Relaxed structures from a DFT study of Mg on Ga's site at the As core of the perfect 60° dislocation in GaAs (F-43m)

They can include metastable forms and reference structures, such as a clean host or a free molecule. Learned potentials proposed many of the starting structures, and made any amorphous part.

The defect in the dipole's cell (As288Ga287Mg, charge +1), relaxed in r2SCAN:
576
Lattice="18.9511 -19.7375 -0.8986 22.6495 19.7375 0.508 0 0 16.0337" pbc="T T T"
As 24.824 -0.431 -0.226
As 23.015 -3.703 0.009
Ga 18.336 -2.876 -0.01
Ga 25.325 -2.869 0.014
Ga 23.186 -6.168 0.14
As 16.096 -3.751 0.079
As 20.609 -16.862 0.226
Ga 22.991 -16.046 0.191
As 23.206 -13.569 0.233
Ga 25.575 -12.733 0.235
As 25.605 -10.245 0.244
Ga 20.939 -9.456 0.22
As 20.879 -6.992 0.16
As 27.962 -6.913 0.207
Ga 16.273 -6.193 0.218
As 30.339 -3.433 0.19
Ga 16.115 -16.04 0.268
As 16.28 -13.585 0.329
Ga 18.587 -12.746 0.265
As 18.631 -10.287 0.267
Ga 27.958 -9.434 0.27
Ga 30.303 -5.99 0.273
Ga 14.076 -9.483 0.384
As 14.016 -7.061 0.386
Ga 11.645 -3.014 0.406
As 11.138 -0.645 0.375
As 11.79 -10.292 0.514
Ga 32.875 -2.742 0.496
Ga 9.478 -6.366 0.619
As 7.165 -7.05 0.726
As 9.471 -3.987 0.748
As 40.416 -0.439 0.668
As 33.499 -0.321 0.743
Ga 35.908 0.44 0.696
As 36.454 2.863 0.841
Ga 5.182 -2.839 0.879
Ga 32.14 3.968 1.01
Ga 34.449 7.04 0.963
As 5.726 -0.43 1.061
Ga 1.185 0.439 1.051
Ga 8.177 0.369 1.092
As 29.903 3.11 1.15
As 32.134 6.356 1.066
As 8.898 2.745 1.194
As 11.314 5.994 1.245
Ga 27.564 7.076 1.245
Ga 29.817 10.281 1.166
Ga 11.351 3.422 1.3
Ga 13.638 6.917 1.327
As 13.659 9.444 1.274
As 27.524 9.496 1.26
Ga 25.335 13.593 1.341
Ga 25.449 3.743 1.418
As 18.404 6.152 1.409
As 25.315 6.188 1.357
Ga 20.709 6.981 1.406
As 20.669 9.443 1.378
Ga 15.999 10.268 1.35
Ga 22.973 10.281 1.352
As 23.031 12.739 1.381
As 16.064 12.758 1.355
Ga 18.422 13.554 1.398
As 25.513 16.044 1.421
As 14.445 -0.538 1.545
As 16.253 2.836 1.464
As 23.213 2.86 1.51
Ga 18.554 3.686 1.495
As 18.62 16.019 1.461
Ga 20.992 16.861 1.468
Ga 16.676 0.39 1.669
Ga 23.623 0.421 1.735
As 21.364 -0.437 1.751
As 28.274 -0.358 1.775
As 19.518 -3.714 2.017
Ga 21.797 -2.878 1.983
As 26.605 -3.653 2.063
Ga 14.931 -2.919 2.063
Ga 28.952 -2.771 2.122
Ga 30.268 0.902 2.07
Ga 19.514 -16.025 2.23
Ga 22.054 -12.743 2.23
As 22.1 -10.271 2.229
Ga 24.426 -9.437 2.231
As 17.425 -7.013 2.224
As 24.389 -6.963 2.165
Ga 19.706 -6.172 2.155
Ga 26.721 -6.134 2.187
As 17.181 -16.887 2.267
As 19.715 -13.566 2.265
Ga 15.186 -12.733 2.346
As 29.12 -10.32 2.293
Ga 17.492 -9.462 2.274
As 31.477 -6.888 2.308
As 15.206 -10.298 2.375
Ga 12.876 -6.265 2.406
As 12.748 -3.854 2.391
Ga 10.644 -9.523 2.539
Ga 33.853 -6.126 2.454
As 34.013 -3.64 2.508
As 10.618 -7.125 2.597
Ga 36.447 -2.867 2.571
As 36.963 -0.435 2.691
Ga 39.342 0.416 2.68
Ga 6.076 -6.207 2.754
Ga 8.465 -3.102 2.799
Ga 32.569 0.726 2.791
As 6.161 -3.779 2.86
Ga 35.46 3.786 2.863
As 35.544 6.207 2.947
As 2.275 -0.415 3.044
As 33.169 3.083 2.985
As 9.052 -0.746 3.104
Ga 4.659 0.442 3.06
As 5.213 2.867 3.092
Ga 7.692 3.608 3.136
Ga 31 7.115 3.092
As 30.968 9.516 3.148
Ga 28.764 3.905 3.171
As 7.762 6.112 3.155
As 28.719 6.312 3.232
Ga 10.14 6.883 3.225
As 12.693 2.705 3.326
As 24.113 9.456 3.35
Ga 12.487 10.315 3.257
Ga 26.395 10.306 3.28
As 26.428 12.741 3.33
Ga 13.153 0.242 3.433
As 26.6 2.914 3.429
Ga 14.999 3.637 3.434
As 14.88 6.122 3.355
As 21.882 6.159 3.416
Ga 17.203 6.965 3.4
Ga 24.161 7.006 3.365
As 17.18 9.443 3.363
Ga 19.507 10.262 3.381
As 19.574 12.729 3.399
Ga 21.902 13.565 3.394
Ga 24.437 16.892 3.437
As 19.767 2.858 3.525
Ga 22.042 3.703 3.498
As 22.102 16.023 3.462
As 17.9 -0.443 3.719
Ga 20.162 0.412 3.715
Ga 27.046 0.497 3.728
As 24.824 -0.431 3.782
As 23.014 -3.702 4.019
Ga 18.337 -2.877 3.999
Ga 25.324 -2.869 4.023
As 16.096 -3.752 4.087
As 20.644 -16.861 4.217
Ga 23.034 -16.031 4.201
As 23.196 -13.561 4.243
As 25.61 -10.274 4.239
Ga 20.936 -9.457 4.229
As 20.878 -6.992 4.168
As 27.96 -6.921 4.215
Ga 16.273 -6.193 4.226
Ga 23.184 -6.166 4.151
As 30.337 -3.437 4.198
Ga 16.112 -16.039 4.281
As 16.279 -13.584 4.338
Ga 25.565 -12.77 4.253
Ga 18.587 -12.744 4.274
As 18.629 -10.286 4.276
Ga 27.957 -9.444 4.278
Ga 30.301 -5.996 4.281
Ga 14.075 -9.484 4.392
As 14.016 -7.061 4.394
Ga 11.649 -3.018 4.416
As 11.141 -0.649 4.393
As 11.79 -10.293 4.521
Ga 32.874 -2.744 4.504
Ga 9.481 -6.376 4.63
As 7.165 -7.051 4.735
As 40.426 -0.438 4.673
Ga 35.906 0.439 4.706
As 9.478 -3.997 4.761
As 33.497 -0.322 4.751
Ga 5.176 -2.85 4.887
As 36.451 2.863 4.852
Ga 32.138 3.968 5.018
Ga 34.448 7.04 4.97
As 5.709 -0.436 5.077
Ga 8.137 0.335 5.075
Ga 1.199 0.441 5.052
As 32.133 6.356 5.074
As 8.823 2.745 5.164
As 29.901 3.109 5.158
Ga 29.818 10.28 5.174
Ga 11.359 3.447 5.279
As 11.316 6 5.258
Ga 13.65 6.918 5.335
Ga 27.564 7.075 5.253
As 13.657 9.441 5.284
As 27.524 9.495 5.269
Ga 25.334 13.592 5.349
Ga 25.45 3.743 5.426
As 18.406 6.152 5.418
As 25.315 6.188 5.365
Ga 20.711 6.981 5.415
As 20.67 9.444 5.386
Ga 16 10.267 5.358
Ga 22.974 10.281 5.361
As 23.03 12.739 5.39
As 16.064 12.757 5.364
Ga 18.423 13.554 5.405
As 25.509 16.043 5.431
As 16.263 2.835 5.478
As 23.214 2.86 5.518
Ga 18.562 3.687 5.507
As 18.622 16.019 5.468
Ga 20.996 16.862 5.474
As 14.451 -0.541 5.556
Ga 16.681 0.388 5.678
Ga 23.624 0.421 5.743
As 21.364 -0.436 5.76
As 28.272 -0.36 5.783
As 19.518 -3.715 6.026
Ga 21.796 -2.876 5.991
As 26.604 -3.657 6.071
Ga 14.934 -2.923 6.074
Ga 28.951 -2.774 6.13
Ga 30.267 0.901 6.078
Ga 19.539 -16.028 6.229
Ga 22.05 -12.741 6.249
As 22.099 -10.272 6.237
Ga 24.431 -9.456 6.234
As 17.424 -7.013 6.233
As 24.391 -6.976 6.168
Ga 19.705 -6.172 6.163
Ga 26.72 -6.139 6.194
As 17.198 -16.887 6.268
As 19.716 -13.567 6.272
As 29.119 -10.322 6.303
Ga 17.49 -9.461 6.283
As 31.477 -6.891 6.316
Ga 15.185 -12.732 6.354
As 15.204 -10.297 6.384
Ga 12.878 -6.268 6.415
As 12.751 -3.857 6.402
Ga 10.646 -9.528 6.548
Ga 33.853 -6.127 6.463
As 34.014 -3.641 6.515
As 10.621 -7.133 6.606
Ga 36.449 -2.867 6.578
As 36.967 -0.435 6.697
Ga 39.349 0.417 6.685
Ga 6.078 -6.206 6.762
Ga 8.466 -3.093 6.8
Ga 32.567 0.726 6.799
As 6.163 -3.776 6.868
Ga 35.454 3.788 6.871
As 33.165 3.083 6.993
As 35.542 6.209 6.956
As 9.048 -0.729 7.103
As 2.27 -0.413 7.054
Ga 4.652 0.44 7.082
As 5.202 2.866 7.116
Ga 7.654 3.619 7.145
Ga 30.999 7.114 7.1
Ga 28.764 3.904 7.18
As 7.76 6.112 7.172
As 28.719 6.311 7.24
Ga 10.141 6.883 7.244
As 30.968 9.514 7.157
As 12.673 2.706 7.322
Ga 12.487 10.313 7.268
Ga 26.396 10.307 7.288
As 26.429 12.742 7.338
Ga 13.152 0.241 7.438
As 26.6 2.913 7.437
Ga 14.991 3.636 7.435
As 14.879 6.121 7.365
As 21.884 6.16 7.424
Ga 17.205 6.964 7.409
Ga 24.163 7.007 7.373
As 17.18 9.442 7.372
As 24.114 9.457 7.358
Ga 19.507 10.262 7.39
As 19.573 12.729 7.408
Ga 21.901 13.565 7.403
Ga 24.436 16.892 7.449
As 19.773 2.858 7.534
Ga 22.047 3.703 7.507
As 22.101 16.023 7.47
As 17.903 -0.444 7.729
Ga 20.164 0.412 7.724
Ga 27.046 0.496 7.736
As 24.824 -0.431 7.79
As 23.014 -3.702 8.024
Ga 18.339 -2.878 8.008
Ga 25.324 -2.869 8.03
As 16.098 -3.753 8.097
As 20.643 -16.861 8.229
Ga 23.033 -16.031 8.234
As 25.61 -10.275 8.249
Ga 20.936 -9.457 8.239
As 20.878 -6.992 8.176
As 27.96 -6.922 8.223
Ga 16.274 -6.194 8.236
Ga 23.185 -6.167 8.153
As 30.337 -3.438 8.206
Ga 16.112 -16.039 8.278
As 16.28 -13.585 8.345
As 23.196 -13.562 8.257
Ga 25.565 -12.771 8.279
Ga 18.587 -12.744 8.282
As 18.629 -10.286 8.283
Ga 27.957 -9.444 8.29
Ga 30.301 -5.997 8.289
Ga 14.075 -9.484 8.402
As 14.017 -7.062 8.404
Ga 11.648 -3.017 8.423
As 11.139 -0.645 8.395
As 11.79 -10.293 8.533
Ga 32.874 -2.744 8.512
Ga 9.481 -6.376 8.634
As 7.166 -7.052 8.743
As 40.425 -0.438 8.682
Ga 35.906 0.439 8.71
As 9.477 -3.998 8.76
As 33.498 -0.322 8.758
Ga 5.177 -2.851 8.896
As 36.451 2.863 8.854
Ga 32.138 3.969 9.028
Ga 34.448 7.04 8.981
As 5.707 -0.437 9.092
Ga 8.135 0.334 9.085
Ga 1.197 0.44 9.066
As 8.822 2.744 9.139
As 32.133 6.356 9.083
As 29.902 3.111 9.168
Ga 29.818 10.28 9.182
Ga 11.359 3.447 9.286
As 11.315 6 9.272
Ga 13.649 6.918 9.347
Ga 27.564 7.075 9.262
As 13.657 9.441 9.294
As 27.524 9.495 9.277
Ga 25.451 3.742 9.436
As 18.406 6.152 9.427
As 25.315 6.188 9.374
Ga 20.711 6.981 9.423
As 20.67 9.444 9.394
Ga 16 10.267 9.367
Ga 22.974 10.281 9.369
As 23.03 12.739 9.398
As 16.064 12.757 9.372
Ga 18.423 13.554 9.414
Ga 25.334 13.592 9.358
As 25.509 16.043 9.44
As 16.264 2.835 9.479
As 23.214 2.86 9.528
Ga 18.562 3.687 9.511
As 18.622 16.019 9.477
Ga 20.996 16.862 9.483
As 14.45 -0.54 9.562
Ga 16.68 0.389 9.685
As 21.365 -0.438 9.769
As 28.274 -0.358 9.791
Ga 23.624 0.42 9.752
As 19.519 -3.715 10.035
Ga 21.798 -2.879 10
As 26.605 -3.654 10.078
Ga 14.933 -2.922 10.081
Ga 28.952 -2.771 10.138
Ga 30.268 0.902 10.086
Ga 19.514 -16.025 10.228
As 22.1 -10.271 10.246
Ga 24.427 -9.439 10.236
As 17.426 -7.014 10.242
As 24.389 -6.964 10.172
Ga 19.706 -6.172 10.172
Ga 26.721 -6.135 10.201
As 17.181 -16.887 10.271
As 19.715 -13.566 10.28
Ga 22.055 -12.743 10.268
As 29.12 -10.32 10.313
Ga 17.492 -9.463 10.293
As 31.477 -6.889 10.325
Ga 15.186 -12.733 10.362
As 15.206 -10.298 10.392
Ga 12.876 -6.266 10.423
As 12.749 -3.855 10.409
Ga 33.853 -6.126 10.471
As 34.013 -3.641 10.523
Ga 10.644 -9.522 10.558
As 10.617 -7.125 10.617
Ga 36.447 -2.867 10.586
As 36.963 -0.435 10.704
Ga 39.342 0.415 10.691
Ga 6.076 -6.207 10.77
Ga 8.468 -3.107 10.802
Ga 32.569 0.726 10.806
As 6.162 -3.78 10.877
Ga 35.46 3.786 10.878
As 33.169 3.083 11.001
As 35.543 6.207 10.964
As 9.045 -0.75 11.097
As 2.273 -0.415 11.065
Ga 4.656 0.442 11.102
As 5.21 2.865 11.138
Ga 31 7.116 11.109
Ga 7.691 3.604 11.155
Ga 28.764 3.906 11.189
As 7.761 6.109 11.191
As 28.719 6.312 11.249
As 30.968 9.516 11.166
As 12.692 2.709 11.321
Ga 10.139 6.883 11.262
Ga 12.486 10.315 11.278
Ga 26.395 10.305 11.297
As 26.428 12.741 11.346
Ga 13.151 0.245 11.443
As 26.6 2.914 11.447
Ga 14.999 3.637 11.437
As 14.879 6.122 11.375
As 21.883 6.159 11.433
Ga 17.203 6.965 11.417
Ga 24.162 7.006 11.382
As 17.18 9.443 11.38
As 24.113 9.456 11.366
Ga 19.507 10.262 11.398
As 19.573 12.729 11.416
Ga 21.901 13.564 11.411
As 19.768 2.858 11.543
Ga 22.043 3.702 11.516
As 22.101 16.023 11.479
Ga 24.436 16.892 11.459
As 17.9 -0.443 11.737
Ga 20.162 0.412 11.732
Ga 27.047 0.497 11.745
As 24.825 -0.431 11.799
As 23.015 -3.703 12.034
Ga 18.337 -2.877 12.016
Ga 25.325 -2.869 12.039
As 16.096 -3.752 12.106
As 20.609 -16.862 12.221
Ga 22.989 -16.046 12.243
As 25.606 -10.247 12.244
Ga 20.939 -9.456 12.248
As 20.879 -6.992 12.185
As 27.962 -6.913 12.23
Ga 16.273 -6.193 12.244
Ga 23.186 -6.168 12.164
As 30.338 -3.433 12.214
Ga 16.115 -16.04 12.291
As 23.207 -13.569 12.267
Ga 18.587 -12.747 12.291
Ga 25.577 -12.735 12.299
As 18.631 -10.288 12.293
Ga 27.959 -9.434 12.298
Ga 30.303 -5.99 12.297
As 16.28 -13.585 12.354
Ga 14.076 -9.484 12.41
As 14.016 -7.061 12.412
Ga 11.645 -3.015 12.43
As 11.135 -0.646 12.392
As 11.79 -10.292 12.54
Ga 32.875 -2.742 12.52
Ga 9.479 -6.367 12.648
As 40.416 -0.439 12.688
Ga 35.907 0.44 12.72
As 7.165 -7.05 12.752
As 9.472 -3.987 12.778
As 33.499 -0.321 12.767
Ga 5.18 -2.842 12.903
As 36.454 2.863 12.865
Ga 32.14 3.969 13.036
Ga 34.449 7.04 12.988
As 5.718 -0.436 13.107
Ga 1.185 0.439 13.068
Ga 8.166 0.352 13.07
As 8.879 2.72 13.107
As 32.134 6.356 13.091
As 29.903 3.111 13.176
Ga 29.817 10.281 13.192
Ga 11.339 3.424 13.264
As 11.31 5.994 13.285
Ga 27.564 7.076 13.27
As 13.658 9.442 13.303
As 27.524 9.496 13.286
Ga 25.45 3.743 13.444
As 18.404 6.152 13.436
As 25.315 6.188 13.383
Ga 13.637 6.915 13.354
Ga 20.709 6.981 13.432
As 20.669 9.443 13.403
Ga 15.999 10.267 13.375
Ga 22.973 10.281 13.378
As 23.03 12.738 13.407
As 16.064 12.757 13.38
Ga 18.422 13.554 13.422
Ga 25.335 13.592 13.366
As 25.511 16.042 13.449
As 16.253 2.836 13.493
As 23.213 2.86 13.536
Ga 18.554 3.686 13.522
As 18.62 16.019 13.485
Ga 20.992 16.861 13.49
As 14.444 -0.537 13.573
Ga 16.675 0.39 13.693
As 21.364 -0.437 13.777
As 28.274 -0.357 13.801
Ga 23.624 0.421 13.761
As 19.518 -3.714 14.043
Ga 21.798 -2.878 14.008
As 26.605 -3.653 14.088
Ga 14.93 -2.919 14.089
Ga 28.952 -2.771 14.147
Ga 30.268 0.903 14.095
Ga 19.526 -16.028 14.246
Ga 24.432 -9.447 14.25
As 17.425 -7.014 14.25
As 24.391 -6.969 14.185
Ga 19.706 -6.171 14.18
Ga 26.721 -6.135 14.211
As 17.189 -16.887 14.286
As 19.717 -13.568 14.289
Ga 22.056 -12.743 14.266
As 22.102 -10.271 14.254
As 29.137 -10.293 14.32
Ga 17.492 -9.463 14.3
As 31.483 -6.876 14.333
Ga 15.186 -12.733 14.371
As 15.206 -10.298 14.401
Ga 12.876 -6.265 14.431
As 12.746 -3.854 14.417
Ga 33.857 -6.119 14.48
As 34.017 -3.635 14.532
Ga 10.644 -9.523 14.566
As 10.618 -7.126 14.624
Ga 36.45 -2.865 14.595
As 36.965 -0.434 14.714
Ga 39.345 0.417 14.702
Ga 6.078 -6.202 14.779
Ga 8.462 -3.076 14.82
Ga 32.569 0.726 14.815
As 6.163 -3.774 14.885
Ga 35.46 3.786 14.888
As 33.169 3.083 15.01
As 35.543 6.208 14.972
As 9.043 -0.712 15.122
As 2.239 -0.435 15.071
Ga 4.597 0.421 15.098
As 5.098 2.802 15.13
Ga 31 7.115 15.117
Mg 7.613 3.613 15.161
Ga 28.765 3.905 15.197
As 7.778 6.194 15.191
As 30.968 9.516 15.174
As 12.658 2.711 15.338
As 28.72 6.312 15.257
Ga 10.127 6.921 15.261
Ga 12.495 10.334 15.284
Ga 26.395 10.307 15.305
As 14.874 6.121 15.382
As 21.882 6.159 15.441
Ga 17.199 6.962 15.425
Ga 24.161 7.007 15.39
As 17.178 9.441 15.388
As 24.114 9.457 15.375
Ga 19.505 10.26 15.407
As 19.57 12.726 15.425
As 26.429 12.743 15.355
Ga 21.897 13.56 15.419
Ga 13.145 0.255 15.453
As 26.6 2.914 15.455
Ga 14.974 3.634 15.45
Ga 22.042 3.703 15.524
As 22.092 16.017 15.487
Ga 24.423 16.879 15.465
As 19.767 2.858 15.551
As 17.898 -0.442 15.745
Ga 20.161 0.412 15.74
Ga 27.046 0.497 15.753
